Relaxed point defects in SmErO3 (Pnma)

Each is one defect in a periodic cell, named by the atoms that it adds and removes. Nearby atoms may have rearranged, and its site needn't be the most stable one. Unless it was free, the lattice is the bulk crystal's, which may come from another functional.

One Er vacancy (Er15O48Sm16, charge -2, atomic moments summing to 0.8 μB), loosely relaxed in r2SCAN:
79
Lattice="0 0 11.3869 -5.9619 -8.3566 5.6935 5.9619 -8.3566 5.6935" pbc="T T T"
Sm -0.152 -1.73 2.56
Er -2.894 -4.172 2.923
O 1.114 -3.397 3.886
O -2.047 -3.68 4.84
O -0.386 -6.181 4.914
Er -0.038 -4.101 5.64
Er 0.038 -8.293 5.725
Sm 3.414 -6.506 5.809
Sm -2.631 -6.293 5.794
O 0.399 -2.034 6.547
O 1.867 -4.762 6.671
O -3.962 -7.927 6.81
O 1.776 -7.693 6.922
O -1.137 -7.631 7.429
O -1.203 -4.748 7.418
O 4.878 -7.994 7.714
O -2.633 -10.42 7.82
O 3.496 -10.48 7.875
Sm 0.384 -6.109 8.349
Sm -0.359 -10.632 8.598
Er 2.948 -8.381 8.63
Er -2.834 -8.28 8.629
Sm -0.285 -2.14 8.805
O 2.588 -6.285 9.357
O -3.37 -6.223 9.376
O 0.995 -3.912 9.392
O 1.027 -12.196 9.516
O 1.202 -9.253 9.663
O -4.741 -8.848 9.678
O -1.81 -12.027 10.258
O -1.747 -9.224 10.255
O -1.821 -3.635 10.353
O -0.456 -14.499 10.501
O 4.012 -8.738 10.543
O -0.455 -6.412 10.493
Sm -3.357 -10.566 11.192
Er -0.005 -8.419 11.305
Sm 2.672 -10.331 11.413
Er -5.934 -8.335 11.44
Er 0.087 -4.372 11.361
Er 0.017 -12.521 11.479
Sm 3.347 -6.433 11.492
Sm -2.655 -6.144 11.545
O 0.522 -2.395 12.022
O 0.437 -10.503 12.23
O 1.869 -7.939 12.41
O -4.185 -7.543 12.489
O 1.762 -5.113 12.54
O 1.747 -13.31 12.559
O -1.199 -13.388 13.094
O -1.151 -7.861 13.077
O -1.205 -4.961 13.09
O 4.804 -7.583 13.177
O -2.55 -10.481 13.326
O 3.431 -10.404 13.553
Sm 0.373 -14.828 14.027
Sm 0.332 -6.446 14.145
Er -2.93 -12.531 14.193
Er 2.949 -12.525 14.248
Er -3.041 -8.351 14.154
Er 2.879 -4.196 14.166
Er 3.024 -8.333 14.294
Sm -0.38 -10.253 14.362
O -3.366 -6.278 14.985
O 0.967 -8.625 15.143
O 2.591 -6.232 15.052
O -4.67 -9.181 15.24
O 1.194 -11.68 15.324
O -1.838 -11.675 15.91
O -1.815 -8.735 15.953
O 3.777 -8.803 16.218
O -0.377 -14.557 16.252
Er -0.058 -12.461 16.949
Sm -3.411 -10.016 17.028
Sm 2.711 -10.537 17.094
O 0.406 -10.371 17.827
O 1.871 -12.942 18.112
O -1.132 -12.953 18.819
Sm 0.377 -14.432 19.766

One interstitial O atom (Er16O49Sm16, charge -2), loosely relaxed in r2SCAN:
81
Lattice="0 0 11.3869 -5.9619 -8.3566 5.6935 5.9619 -8.3566 5.6935" pbc="T T T"
Sm -0.217 -1.838 2.825
Er -2.87 -4.084 2.894
O 1.202 -3.395 3.97
O -1.543 -2.94 4.18
O -0.448 -6.132 4.922
Sm -2.789 -6.463 5.71
Er -0.303 -4.031 5.667
Er 0.013 -8.265 5.765
Sm 3.237 -6.026 5.784
O -2.548 -4.218 6.035
O 0.343 -1.962 6.528
O -4.063 -8.156 6.692
O 1.861 -4.478 6.699
O 1.766 -7.492 6.851
O 4.908 -8.009 7.535
O -1.211 -7.529 7.452
O 3.354 -10.405 7.616
O -2.61 -10.466 7.754
O -0.768 -4.409 7.86
Er -3.005 -4.252 8.281
Er 2.922 -8.396 8.48
Sm 0.366 -6.156 8.463
Sm -0.349 -10.659 8.631
Er -2.913 -8.375 8.579
Sm -0.325 -2.27 8.719
O -3.337 -6.283 9.302
O 2.583 -6.254 9.301
O 1.068 -12.2 9.554
O 1.199 -9.173 9.619
O -4.866 -8.685 9.623
O 1.28 -3.614 9.772
O -1.771 -9.259 10.238
O -1.913 -12.198 10.409
O 4.018 -8.579 10.439
O -1.903 -3.851 10.37
O -0.443 -14.714 10.542
O -0.375 -6.408 10.625
Sm -3.377 -10.669 11.298
Sm 2.777 -10.342 11.344
Er -0.024 -8.488 11.328
Sm 3.269 -6.47 11.446
Sm -2.672 -6.025 11.418
Er 0.049 -4.267 11.448
Er 0.064 -12.663 11.493
O 0.371 -2.201 12.059
O 0.493 -10.606 12.191
O 1.867 -7.975 12.449
O -4.151 -7.497 12.485
O 1.763 -5.037 12.562
O 1.444 -13.736 12.734
O -1.27 -13.355 13.127
O -1.191 -4.975 13.146
O -1.007 -8.038 13.241
O 4.773 -7.524 13.179
O -2.569 -10.435 13.431
O 3.399 -10.398 13.541
Er -3.02 -8.339 14.143
Sm 0.323 -6.424 14.159
Er 2.9 -4.188 14.203
Sm 0.264 -14.82 14.259
Er -2.922 -12.49 14.27
Sm -0.309 -10.276 14.332
Er 3.061 -8.333 14.296
O -3.361 -6.249 14.93
O 2.541 -6.254 15.021
O 1.2 -11.822 15.265
O -4.759 -9.039 15.298
O 1.12 -8.778 15.326
O -1.718 -11.646 15.89
O 4.194 -9.186 15.952
O -1.879 -8.728 16.031
O -0.426 -14.482 16.423
Sm 2.649 -10.633 16.883
Er -0.044 -12.423 17.019
Sm -3.341 -10.28 16.95
Er 5.909 -8.371 17.001
Er 0.025 -16.641 17.195
O 0.382 -10.321 17.865
O 1.903 -12.857 18.091
O -1.055 -12.839 18.936
Sm 0.373 -14.403 19.816

One interstitial O atom (Er16O49Sm16, charge -1, atomic moments summing to 0.9 μB), loosely relaxed in r2SCAN:
81
Lattice="0 0 11.3869 -5.9619 -8.3566 5.6935 5.9619 -8.3566 5.6935" pbc="T T T"
Sm -0.257 -1.867 2.849
Er -2.906 -4.122 3.007
O 1.202 -3.396 3.979
O -1.561 -2.982 4.351
O -0.456 -6.124 4.93
Sm -2.735 -6.537 5.705
O -2.854 -4.172 5.672
Er -0.17 -4.049 5.66
Er 0.047 -8.267 5.771
Sm 3.295 -6.033 5.785
O 0.398 -1.966 6.53
O -4.065 -8.134 6.701
O 1.875 -4.495 6.702
O 1.78 -7.475 6.844
O 4.905 -8.008 7.522
O -1.188 -7.551 7.465
O 3.375 -10.426 7.735
O -0.901 -4.447 7.713
O -2.606 -10.459 7.769
Er 2.922 -8.355 8.489
Sm 0.362 -6.112 8.462
Sm -0.357 -10.626 8.615
Er -2.909 -8.361 8.597
Sm -0.325 -2.285 8.69
O -3.355 -6.274 9.343
O 2.59 -6.245 9.31
O 0.956 -12.239 9.446
O 1.194 -9.155 9.622
O -4.879 -8.701 9.592
O 1.203 -3.709 9.699
O -1.772 -9.246 10.244
O -1.894 -12.211 10.409
O 4.047 -8.553 10.41
O -1.902 -3.855 10.375
O -0.408 -14.728 10.568
O -0.39 -6.388 10.619
Sm -3.319 -10.661 11.304
Er -0.046 -8.449 11.317
Sm 2.735 -10.179 11.372
Er 0.127 -12.647 11.454
Sm 3.309 -6.44 11.47
Sm -2.672 -6.031 11.475
Er 0.049 -4.281 11.471
O 0.388 -2.213 12.095
O 0.472 -10.584 12.171
O 1.903 -8.006 12.415
O -4.16 -7.498 12.495
O 1.751 -5.058 12.577
O 1.594 -13.664 12.707
O -1.201 -13.325 13.126
O -1.037 -8.013 13.224
O 4.769 -7.557 13.167
O -1.2 -4.94 13.195
O -2.555 -10.445 13.439
O 3.402 -10.414 13.524
Er 2.936 -12.575 14.082
Er -3.041 -8.361 14.147
Sm 0.299 -14.825 14.224
Sm 0.322 -6.435 14.17
Er 2.906 -4.195 14.205
Er -2.901 -12.504 14.275
Sm -0.309 -10.266 14.315
Er 3.056 -8.34 14.318
O -3.384 -6.288 14.942
O 2.559 -6.259 15.035
O 1.221 -11.772 15.288
O -4.761 -9.101 15.311
O 1.07 -8.711 15.273
O -1.729 -11.644 15.901
O 4.179 -9.209 15.967
O -1.898 -8.704 16.06
O -0.39 -14.485 16.372
Er -0.034 -12.426 17.008
Sm 2.678 -10.659 16.993
Sm -3.324 -10.283 16.976
Er 5.912 -8.401 16.998
Er 0.048 -16.645 17.178
O 0.405 -10.317 17.859
O 1.915 -12.846 18.118
O -1.124 -12.898 18.854
Sm 0.348 -14.403 19.806

One interstitial Sm atom (Er16O48Sm17, charge +3), loosely relaxed in r2SCAN:
81
Lattice="0 0 11.3869 -5.9619 -8.3566 5.6935 5.9619 -8.3566 5.6935" pbc="T T T"
Sm -0.207 -2.17 2.884
O -1.129 -4.097 3.999
O 1.472 -3.282 4.077
O -0.354 -6.545 4.844
Er 0.576 -4.679 5.469
Er -5.936 -8.359 5.71
Sm -2.579 -6.548 5.734
Sm 3.506 -6.394 5.825
Sm -2.015 -3.262 5.84
O 0.165 -2.333 6.346
O 2.329 -4.607 6.619
O -4.165 -7.75 6.783
O 1.778 -7.669 6.837
O -1.004 -4.844 7.165
O 4.739 -7.65 7.425
O 3.459 -10.458 7.623
O -1.091 -7.952 7.59
O -2.529 -10.471 7.763
Er 3.018 -8.453 8.466
Sm 0.358 -6.435 8.497
Er -2.89 -12.526 8.626
Er -3.07 -8.417 8.552
Er -2.943 -4.342 8.641
Sm -0.297 -2.113 8.593
Sm -0.344 -10.287 8.723
O -3.39 -6.322 9.325
O -5.088 -8.724 9.406
O 2.646 -6.333 9.369
O 1.167 -3.621 9.521
O 0.991 -8.62 9.648
O 1.697 -11.434 10.031
O -1.697 -3.315 10.072
O -1.515 -11.785 10.206
O 4.094 -9.434 10.258
O -2.057 -8.961 10.389
O -0.617 -6.209 10.504
O -0.314 -14.544 10.611
Er 5.859 -8.475 11.331
Er -0.068 -4.175 11.267
Er 0.24 -12.5 11.374
Er -0.396 -8.175 11.398
Sm -3.181 -10.622 11.456
Sm 2.152 -9.473 11.478
Sm -2.898 -6.353 11.589
Sm 3.301 -6.083 11.594
O 0.389 -2.08 12.062
O 0.169 -10.293 12.186
O 2.197 -13.062 12.336
O -4.278 -7.963 12.509
O 1.553 -7.559 12.552
O 1.726 -4.643 12.565
O -1.447 -4.839 12.795
O 4.517 -7.797 12.989
O -1.406 -7.584 13.148
O -0.804 -12.905 13.326
O 3.283 -10.385 13.386
O -2.565 -10.485 13.68
Sm 0.047 -6.1 14.019
Sm 0.311 -14.725 14.263
Er -2.902 -12.635 14.323
Sm -0.284 -10.706 14.329
Er -3.03 -8.428 14.32
Er 2.823 -8.187 14.38
O -3.415 -6.26 15.044
O -5.049 -8.798 15.16
O 2.333 -6.142 15.205
O 1.162 -9.212 15.374
O 1.288 -12.071 15.463
O 3.973 -8.659 16.119
O -1.884 -12.1 16.187
O -2.002 -8.898 16.205
O -0.436 -14.701 16.374
Sm 2.695 -10.426 16.866
Sm -3.315 -10.561 17.063
Er 0.02 -8.505 17.106
Er 0.008 -12.563 17.214
O 0.501 -10.543 18.002
O 1.624 -13.376 18.392
O -1.216 -13.327 18.869
Sm 0.283 -14.876 19.781
Er 2.926 -12.486 19.857

One interstitial Sm atom (Er16O48Sm17, charge +2, atomic moments summing to 0.9 μB), loosely relaxed in r2SCAN:
81
Lattice="0 0 11.3869 -5.9619 -8.3566 5.6935 5.9619 -8.3566 5.6935" pbc="T T T"
Sm -0.234 -2.133 2.875
O -1.168 -4.166 4.033
O 1.359 -3.308 4.146
O -0.447 -6.68 4.696
Er 0.666 -4.995 5.356
Sm -2.562 -6.37 5.711
Er -5.904 -8.291 5.784
Sm 3.515 -6.397 5.861
Sm -1.438 -3.056 5.923
O 2.307 -4.621 6.623
O 0.408 -2.006 6.645
O 1.753 -7.617 6.83
O -4.176 -7.54 6.825
O -0.908 -4.998 7.114
O 4.732 -7.644 7.477
O -1.111 -7.988 7.555
O -2.67 -10.483 7.74
O 3.437 -10.427 7.692
Er 2.905 -12.473 8.54
Er -3.07 -8.391 8.535
Er 2.986 -8.432 8.547
Sm 0.298 -6.502 8.505
Er -2.963 -4.234 8.52
Er -2.977 -12.514 8.606
Er 3 -4.273 8.633
Sm -0.416 -10.338 8.679
Sm -0.329 -1.913 8.81
O -3.33 -6.26 9.254
O -5.069 -8.701 9.431
O 2.586 -6.312 9.401
O 0.999 -8.714 9.603
O 1.211 -3.478 9.62
O 1.274 -11.545 9.727
O -1.734 -3.414 10.092
O -1.638 -11.868 10.219
O 4.156 -9.401 10.292
O -2.027 -8.987 10.352
O -0.343 -14.571 10.616
O -0.512 -6.244 10.584
Er -0.042 -4.182 11.267
Er 0.134 -12.543 11.355
Sm 2.091 -9.951 11.413
Er 5.929 -8.371 11.391
Er -0.293 -8.28 11.392
Sm -3.218 -10.627 11.477
Sm -2.807 -6.27 11.531
Sm 3.245 -6.236 11.622
O 2.319 -12.694 12.107
O 0.376 -2.054 12.073
O 0.034 -10.401 12.21
O -4.249 -7.755 12.536
O 1.662 -7.778 12.513
O 1.672 -4.789 12.582
O -1.444 -4.779 12.802
O 4.634 -7.767 13.122
O -1.391 -7.584 13.071
O -0.876 -12.985 13.308
O 3.373 -10.368 13.457
O -2.602 -10.465 13.673
Sm 0.027 -6.124 13.93
Sm 0.313 -14.691 14.329
Er -3.002 -8.372 14.288
Er 2.826 -8.299 14.342
Sm -0.364 -10.724 14.382
O -3.416 -6.217 15.03
O -4.911 -8.74 15.304
O 2.253 -6.141 15.265
O 1.212 -12.171 15.364
O 1.198 -9.301 15.407
O -1.832 -11.99 16.087
O -1.964 -8.943 16.144
O 4.056 -8.776 16.1
O -0.499 -14.674 16.397
Sm 2.699 -10.487 16.919
Sm -3.325 -10.513 16.965
Er 0.001 -8.543 17.093
Er -0.031 -12.571 17.203
O 0.464 -10.554 17.955
O 1.678 -13.27 18.326
O -1.274 -13.289 18.855
Sm 0.313 -14.769 19.794

One interstitial Er atom (Er17O48Sm16, charge +3), loosely relaxed in r2SCAN:
81
Lattice="0 0 11.3869 -5.9619 -8.3566 5.6935 5.9619 -8.3566 5.6935" pbc="T T T"
Sm -0.262 -2.113 2.849
Er -2.957 -4.157 2.885
O 1.205 -3.539 3.908
O -1.793 -3.518 4.727
O -0.422 -6.331 4.81
Er 0.232 -4.479 5.553
Er -5.913 -8.325 5.758
Sm 3.326 -6.428 5.841
Sm -2.67 -6.151 5.808
Er -1.343 -2.068 6.232
O 0.627 -2.101 6.621
O 1.849 -7.863 6.799
O -4.166 -7.568 6.81
O 1.841 -4.977 6.812
O -1.199 -7.588 7.39
O -1.089 -4.537 7.365
O 4.856 -7.783 7.529
O -2.592 -10.454 7.679
O 3.407 -10.438 7.821
Sm 0.335 -6.217 8.4
Er -2.985 -8.311 8.493
Sm -0.42 -10.432 8.638
Er 3.011 -8.369 8.574
Sm -0.246 -2.073 9.005
O -3.406 -6.254 9.369
O 2.545 -6.294 9.356
O 1.111 -11.878 9.635
O -4.76 -9.038 9.616
O 1.104 -8.981 9.635
O 1.245 -3.543 9.707
O -1.807 -11.902 10.18
O -1.817 -8.995 10.194
O -1.791 -3.544 10.332
O 4.154 -8.971 10.432
O -0.426 -6.21 10.545
O -0.427 -14.681 10.555
Sm 2.019 -10.431 11.129
Sm -3.224 -10.46 11.215
Er -5.714 -8.047 11.237
Er -0.133 -12.641 11.324
Er -0.144 -8.243 11.333
Er 0.061 -4.211 11.432
Sm 3.291 -6.402 11.491
Sm -2.63 -6.088 11.527
O 0.108 -10.443 12.111
O 0.449 -2.087 12.111
O 1.78 -13.018 12.444
O 1.775 -7.887 12.45
O -4.115 -7.546 12.503
O 1.803 -4.976 12.492
O -1.245 -13.252 13.051
O 4.895 -8.064 13.071
O -1.247 -7.597 13.052
O -1.086 -4.703 13.232
O -2.583 -10.439 13.426
O 3.233 -10.453 13.47
Sm 0.356 -14.523 14.032
Sm 0.358 -6.329 14.035
Er -2.964 -12.541 14.209
Er -2.953 -8.342 14.202
Er 2.993 -4.238 14.174
Er 2.982 -12.529 14.269
Er 2.971 -8.373 14.277
Sm -0.342 -10.458 14.398
O -3.418 -6.224 15.048
O 2.564 -6.296 15.059
O 1.149 -11.942 15.316
O 1.168 -8.995 15.335
O -4.727 -8.943 15.393
O -1.765 -11.877 15.912
O -1.763 -9.008 15.904
O 4.167 -8.991 16.034
O -0.425 -14.563 16.193
Sm -3.238 -10.44 16.885
Sm 2.618 -10.459 17.037
Er -0.021 -12.523 17.086
Er -0.016 -8.377 17.078
O 0.336 -10.448 17.871
O 1.878 -12.989 18.162
O -1.189 -13.354 18.775
Sm 0.331 -14.724 19.805

O in place of one Sm atom (Er16O49Sm15, charge +1), loosely relaxed in r2SCAN:
80
Lattice="0 0 11.3869 -5.9619 -8.3566 5.6935 5.9619 -8.3566 5.6935" pbc="T T T"
Sm -0.279 -2.334 2.913
O 1.178 -3.839 3.875
O -1.716 -3.395 4.587
O -0.4 -6.253 4.964
Er 0.017 -8.339 5.738
Sm -2.649 -6.402 5.682
Sm 3.27 -6.236 5.735
Er 0.053 -0.215 5.708
Er -0.006 -4.206 5.773
O -3.914 -8.055 6.561
O 2.081 -4.54 6.644
O 0.438 -2.119 6.556
O 1.75 -7.581 6.841
O 4.61 -7.596 7.327
O -1.154 -7.94 7.561
O -1.008 -4.805 7.6
O -2.572 -10.579 7.754
O 3.401 -10.359 7.789
Er 2.953 -8.335 8.546
Er -3.044 -4.316 8.511
Er 2.933 -12.465 8.596
Er -3.132 -8.324 8.611
Sm 0.23 -6.45 8.562
Er 2.885 -4.069 8.642
Sm -0.399 -10.288 8.701
Sm -0.413 -2.068 8.721
O 2.54 -6.161 9.347
O -3.199 -6.322 9.396
O 1.053 -8.766 9.611
O 1.171 -11.734 9.66
O -4.759 -9.305 9.714
O 1.245 -3.347 9.739
O -1.747 -12.11 10.254
O -1.833 -9.118 10.278
O -1.812 -3.669 10.317
O 4.026 -8.679 10.441
O -0.376 -14.624 10.635
O -0.365 -6.289 10.725
Sm -3.274 -10.694 11.196
Er 0.167 -12.59 11.337
Sm 2.651 -10.431 11.374
Er 0.067 -4.176 11.387
Er 0.009 -16.673 11.452
Er -0.105 -8.417 11.467
Sm 3.206 -6.506 11.524
Sm -2.622 -6.112 11.537
O 2.145 -12.975 12.162
O 0.368 -10.518 12.224
O 0.421 -2.085 12.158
O -4.266 -7.537 12.432
O 1.796 -7.942 12.494
O 1.784 -4.998 12.5
O -1.233 -7.582 13.132
O 4.81 -7.951 13.151
O -1.075 -4.595 13.249
O -2.516 -10.428 13.376
O -0.946 -13.235 13.492
O 3.366 -10.52 13.499
O -0.318 -14.319 14.14
Er -3.02 -8.377 14.117
Er 3.064 -4.293 14.127
Sm 0.325 -6.18 14.161
Er 2.95 -8.44 14.291
Sm -0.308 -10.402 14.426
O -3.405 -6.212 14.942
O 2.624 -6.363 14.975
O -4.948 -8.747 15.181
O -0.56 -14.362 15.433
O 1.219 -11.826 15.38
O 1.173 -8.988 15.412
O -1.746 -11.686 15.929
O -1.838 -8.806 15.921
O 4.157 -9.046 16.033
Sm 2.673 -10.57 16.975
Sm -3.28 -10.259 17.023
Er -0.019 -12.39 17.093
O 0.358 -10.429 17.896
O 1.912 -12.89 18.084
O -1.212 -13.51 18.544
Sm 0.281 -14.833 19.822

O in place of one Sm atom (Er16O49Sm15, charge -1), loosely relaxed in r2SCAN:
80
Lattice="0 0 11.3869 -5.9619 -8.3566 5.6935 5.9619 -8.3566 5.6935" pbc="T T T"
Sm -0.323 -2.135 2.987
O 1.119 -3.708 3.896
O -1.765 -3.319 4.561
O -0.495 -6.181 5.003
Er 5.901 -8.36 5.7
Sm -2.721 -6.464 5.719
Er -0.086 -4.127 5.734
Er -0.016 -8.319 5.795
Sm 3.319 -6.189 5.888
O 0.424 -2.047 6.521
O -4.008 -8.115 6.58
O 1.79 -4.652 6.789
O 1.64 -7.512 6.925
O 4.453 -7.831 7.124
O -1.285 -7.568 7.49
O -2.598 -10.493 7.698
O -1.056 -4.518 7.672
O 3.38 -10.445 7.854
Sm 0.335 -6.136 8.412
Er -3.08 -8.453 8.52
Er 2.951 -8.311 8.532
Er 2.968 -12.49 8.642
Sm -0.384 -10.528 8.721
Sm -0.353 -2.248 8.684
O 0.939 -12.211 9.41
O -3.626 -6.288 9.414
O 2.591 -6.229 9.385
O 1.169 -9.124 9.651
O 1.198 -3.611 9.716
O -4.694 -9.235 9.752
O -1.794 -12.041 10.177
O -1.798 -9.148 10.214
O 4.146 -8.703 10.361
O -1.912 -3.831 10.388
O -0.365 -14.706 10.552
O -0.473 -6.336 10.568
Sm -3.268 -10.662 11.233
Er -0.052 -8.377 11.323
Er 0.07 -12.659 11.45
Sm 2.646 -10.297 11.358
Er -5.854 -8.413 11.411
Er 0.053 -4.265 11.443
Sm 3.314 -6.472 11.524
Sm -2.604 -6.078 11.639
O 0.371 -10.51 12.134
O 2.112 -12.987 12.18
O 0.359 -2.198 12.207
O 1.932 -8.035 12.361
O -4.197 -7.494 12.513
O 1.735 -5.121 12.526
O -1.376 -13.126 12.906
O 4.799 -7.675 13.086
O -1.134 -7.817 13.151
O -1.198 -4.862 13.197
O -2.605 -10.399 13.404
O 3.362 -10.455 13.469
Er 2.954 -4.257 14.141
Er 2.823 -12.492 14.167
Er -3.08 -8.366 14.158
Er -2.903 -12.519 14.251
Sm -0.363 -10.218 14.298
Er 3.031 -8.373 14.292
Sm 0.334 -6.363 14.27
O 0.829 -14.577 14.893
O -3.386 -6.262 14.944
O 2.651 -6.298 15.005
O 1.003 -8.603 15.235
O 1.25 -11.54 15.347
O -4.814 -9.07 15.293
O -1.7 -11.661 15.858
O 4.218 -9.243 15.883
O -1.884 -8.779 15.992
O 0.154 -14.532 16.173
Sm -3.363 -10.295 16.905
Er 0.012 -12.337 16.984
Sm 2.76 -10.598 17.072
O 0.411 -10.357 17.91
O 1.93 -12.853 18.074
O -1.234 -13.234 18.559
Sm 0.302 -14.491 19.8

O in place of one Sm atom (Er16O49Sm15, charge -3), loosely relaxed in r2SCAN:
80
Lattice="0 0 11.3869 -5.9619 -8.3566 5.6935 5.9619 -8.3566 5.6935" pbc="T T T"
Sm -0.355 -2.25 2.939
O 1.001 -3.859 3.865
O -1.921 -3.783 4.66
O -0.49 -6.355 4.98
Er -0.023 -0.037 5.584
Sm -2.713 -5.908 5.683
Er -0.118 -8.412 5.751
Er 0.016 -4.189 5.798
Sm 3.312 -6.377 5.929
O -3.435 -8.143 6.125
O 0.419 -2.173 6.504
O 1.761 -7.889 6.82
O 1.642 -5.025 6.921
O -4.313 -7.202 6.958
O 4.589 -7.774 7.264
O -1.251 -4.921 7.45
O 3.344 -10.469 7.724
O -0.994 -8.046 7.728
O -2.6 -10.432 7.843
Er -3.083 -8.252 8.54
Sm 0.295 -6.365 8.463
Er 2.911 -4.183 8.517
Er -2.922 -12.509 8.644
Er 3.032 -8.377 8.585
Sm -0.432 -1.908 8.64
Sm -0.359 -10.302 8.682
O 2.533 -6.281 9.351
O -3.18 -6.246 9.426
O 1.155 -11.812 9.632
O -4.716 -9.23 9.655
O 1.148 -3.363 9.657
O 1.198 -8.933 9.769
O 4.239 -9.24 10.203
O -1.771 -11.629 10.257
O -1.818 -3.397 10.253
O -1.889 -8.682 10.431
O -0.413 -14.54 10.522
O -0.323 -6.167 10.684
Sm 2.58 -10.577 11.304
Er -0.053 -4.082 11.339
Er 0.038 -16.595 11.437
Er -0.082 -12.538 11.402
Sm -3.255 -10.226 11.37
Er 0.055 -8.276 11.5
Sm -2.599 -6.423 11.535
Sm 3.289 -6.065 11.473
O 0.328 -10.342 12.241
O 0.421 -1.96 12.192
O 1.935 -12.689 12.309
O -4.029 -7.996 12.399
O 1.929 -4.459 12.402
O 1.776 -7.469 12.576
O -1.493 -13.076 12.869
O 4.853 -8.019 13.202
O -1.082 -4.592 13.221
O -1.162 -7.64 13.253
O -2.596 -10.425 13.526
O 3.299 -10.408 13.481
Er 2.93 -8.291 14.232
Er 2.883 -12.583 14.299
Sm 0.323 -6.113 14.25
Sm -0.331 -10.473 14.416
Er -2.974 -8.371 14.357
O -3.401 -6.235 14.945
O -5 -8.67 15.137
O 2.584 -6.232 15.068
O 1.133 -8.943 15.373
O 1.218 -11.774 15.455
O -1.736 -9.277 15.923
O -1.865 -12.171 16.041
O 4.115 -8.84 16.008
O -0.474 -14.712 16.671
Sm 2.607 -10.299 16.934
Er 0.058 -12.648 17.084
Sm -3.28 -10.633 17.103
O 0.366 -10.52 17.912
O 1.817 -13.339 18.177
O -1.176 -13.182 18.913
Sm 0.304 -14.79 19.761
Er 2.875 -12.494 19.85

O in place of one Sm atom (Er16O49Sm15, charge -5), loosely relaxed in r2SCAN:
80
Lattice="0 0 11.3869 -5.9619 -8.3566 5.6935 5.9619 -8.3566 5.6935" pbc="T T T"
Er 2.971 -4.212 2.928
Sm -0.376 -2.07 3.029
O 1.172 -3.534 4.008
O -1.709 -3.382 4.473
O -0.47 -6.244 4.897
Er -0.05 -8.353 5.748
Er -0.049 -4.154 5.731
Sm -2.776 -6.295 5.776
Sm 3.319 -6.27 5.984
O -3.79 -8.327 6.222
O 0.331 -2.081 6.507
O 1.637 -7.639 6.932
O 1.664 -4.862 6.904
O 4.517 -7.842 7.219
O -1.238 -7.688 7.457
O -4.16 -6.237 7.547
O -1.177 -4.696 7.527
O 3.308 -10.469 7.74
O -2.644 -10.485 7.836
Er -3.226 -8.026 8.473
Sm 0.213 -6.229 8.477
Er 2.959 -4.173 8.549
Er 2.896 -12.469 8.608
Er 2.929 -8.364 8.556
Sm -0.465 -10.469 8.679
Sm -0.461 -2.169 8.692
O 0.86 -12.202 9.357
O 2.534 -6.271 9.379
O -2.803 -6.253 9.645
O -4.767 -9.053 9.68
O 1.17 -9.14 9.711
O 1.165 -3.503 9.722
O -1.794 -11.847 10.3
O -1.814 -8.948 10.251
O 4.173 -8.931 10.269
O -1.818 -3.626 10.306
O -0.423 -14.645 10.567
O -0.2 -6.287 10.777
Sm -3.321 -10.363 11.189
Er 0.029 -16.666 11.431
Er 0.062 -12.622 11.449
Sm 2.693 -10.4 11.441
Er -0.012 -8.416 11.396
Er -0.002 -4.156 11.442
Sm 3.295 -6.294 11.538
Sm -2.513 -6.252 11.727
O 2.231 -12.555 11.844
O 0.355 -10.476 12.219
O 0.359 -2.099 12.231
O -4.081 -7.77 12.426
O 1.837 -7.819 12.519
O 1.804 -4.825 12.562
O -1.429 -13.095 12.909
O -1.141 -7.809 13.217
O 4.74 -7.719 13.155
O -1.147 -4.8 13.243
O -2.658 -10.433 13.417
O 3.319 -10.41 13.558
Er 2.74 -12.834 14.158
Sm 0.325 -6.316 14.153
Er -3.102 -8.432 14.271
Er 3.002 -8.33 14.327
Sm -0.384 -10.393 14.401
O -3.41 -6.275 14.93
O -5.053 -8.841 15.107
O 2.556 -6.267 15.114
O 1.193 -11.788 15.35
O 1.13 -8.903 15.36
O -1.767 -11.884 15.927
O -1.75 -9.071 15.882
O 4.165 -9.096 15.995
O -0.47 -14.611 16.594
Sm 2.642 -10.56 16.915
Er 0.007 -12.59 17.02
Er 0.014 -16.633 17.059
Sm -3.286 -10.449 17.104
O 0.329 -10.423 17.883
O 1.911 -13.039 18.093
O -1.222 -13.098 18.829
Sm 0.291 -14.572 19.822
